Relaxed surfaces of ScN2Mg8 (P-3m1)

Miller indices refer to the conventional cell with roughly a = 3.2 Å, c = 23.1 Å. A slab's termination, or an adsorbate's site, needn't be the most stable one. Unless it was free, the lattice is the bulk crystal's, which may come from another functional.

A (0001) slab (8 Mg, 2 N and 1 Sc atoms), relaxed in r2SCAN with the first 5 atoms held:
11
Lattice="3.191 0 0 -1.5955 2.7635 0 0 0 35.1444" pbc="T T F"
Mg 0 1.842 12.596
Mg 1.595 0.921 15.155
Mg 0 1.842 17.719
Mg 1.595 0.921 20.302
Mg 0 1.842 23.047
Mg 0 1.842 7.449
Mg 1.595 0.921 10.042
N 1.595 0.921 24.118
Sc 0 0 25.381
N 0 1.842 26.719
Mg 1.595 0.921 27.697

A (01-15) slab (40 Mg, 10 N and 5 Sc atoms), relaxed in r2SCAN:
55
Lattice="3.191 0 0 -1.5955 26.8221 0 0 0 25.4681" pbc="T T F"
Mg 0 16.379 7.534
Mg 1.595 10.544 7.703
Mg 0 19.628 7.698
Mg 0 4.671 7.948
N 1.595 20.879 7.942
Mg 1.595 13.739 7.986
Sc 0 22.482 8.1
Mg 0 7.89 8.164
N 1.595 23.986 8.183
Mg 0 25.329 8.344
Mg 1.595 1.994 8.473
Mg 1.595 17.74 9.885
Mg 0 11.955 10.05
Mg 1.595 20.976 10.058
Mg 1.595 6.115 10.258
N 0 22.33 10.282
Mg 0 15.079 10.438
Sc 1.595 23.945 10.395
N 0 25.517 10.479
Mg 1.595 9.291 10.584
Mg 0 0.061 10.7
Mg 0 3.416 10.879
Mg 0 19.117 12.252
Mg 0 22.447 12.404
Mg 1.595 13.313 12.483
Mg 0 7.526 12.631
N 1.595 23.804 12.645
Sc 0 25.398 12.734
N 0 0.17 12.824
Mg 1.595 16.449 12.837
Mg 0 10.662 12.985
Mg 1.595 1.527 13.064
Mg 1.595 4.858 13.216
Mg 1.595 20.559 14.59
Mg 1.595 23.914 14.768
Mg 0 14.684 14.884
Mg 1.595 8.896 15.03
N 0 25.28 14.989
Sc 0 0.029 15.073
N 1.595 1.644 15.186
Mg 0 17.86 15.21
Mg 0 2.999 15.41
Mg 1.595 12.019 15.418
Mg 0 6.235 15.583
Mg 0 21.98 16.996
Mg 0 25.468 17.124
Mg 1.595 16.085 17.304
N 1.595 26.811 17.285
Sc 1.595 1.493 17.368
N 0 3.096 17.526
Mg 0 10.236 17.482
Mg 1.595 19.304 17.52
Mg 1.595 4.347 17.771
Mg 0 13.431 17.765
Mg 1.595 7.596 17.934

A (01-13) slab (32 Mg, 8 N and 4 Sc atoms), relaxed in r2SCAN:
44
Lattice="3.191 0 0 -1.5955 24.4384 0 0 0 26.192" pbc="T T F"
Mg 0 17.62 7.642
Mg 1.595 15.01 7.771
Mg 0 20.707 8.367
N 1.595 21.892 8.837
Mg 0 12.745 9.165
Mg 1.595 10.053 9.299
Sc 0 23.426 9.285
N 0 0.453 9.651
Mg 1.595 1.734 10.061
Mg 1.595 18.461 10.191
Mg 0 15.797 10.35
Mg 0 7.784 10.69
Mg 1.595 5.05 10.817
Mg 1.595 21.584 10.935
N 0 22.872 11.401
Mg 0 10.92 11.84
Mg 1.595 13.593 11.788
Sc 1.595 24.423 11.811
N 1.595 1.522 12.194
Mg 0 2.806 12.678
Mg 0 19.362 12.782
Mg 1.595 16.667 12.916
Mg 1.595 8.709 13.276
Mg 0 6.014 13.41
Mg 0 22.57 13.514
N 1.595 23.854 13.998
Sc 1.595 0.953 14.381
Mg 1.595 11.783 14.404
Mg 0 14.456 14.352
N 0 2.504 14.791
Mg 1.595 3.792 15.257
Mg 1.595 20.326 15.375
Mg 0 17.592 15.502
Mg 0 9.578 15.842
Mg 1.595 6.915 16.001
Mg 1.595 23.642 16.131
N 1.595 0.484 16.541
Sc 0 1.95 16.907
Mg 1.595 15.323 16.893
Mg 0 12.631 17.027
N 1.595 3.484 17.355
Mg 0 4.669 17.825
Mg 1.595 10.366 18.421
Mg 0 7.756 18.55
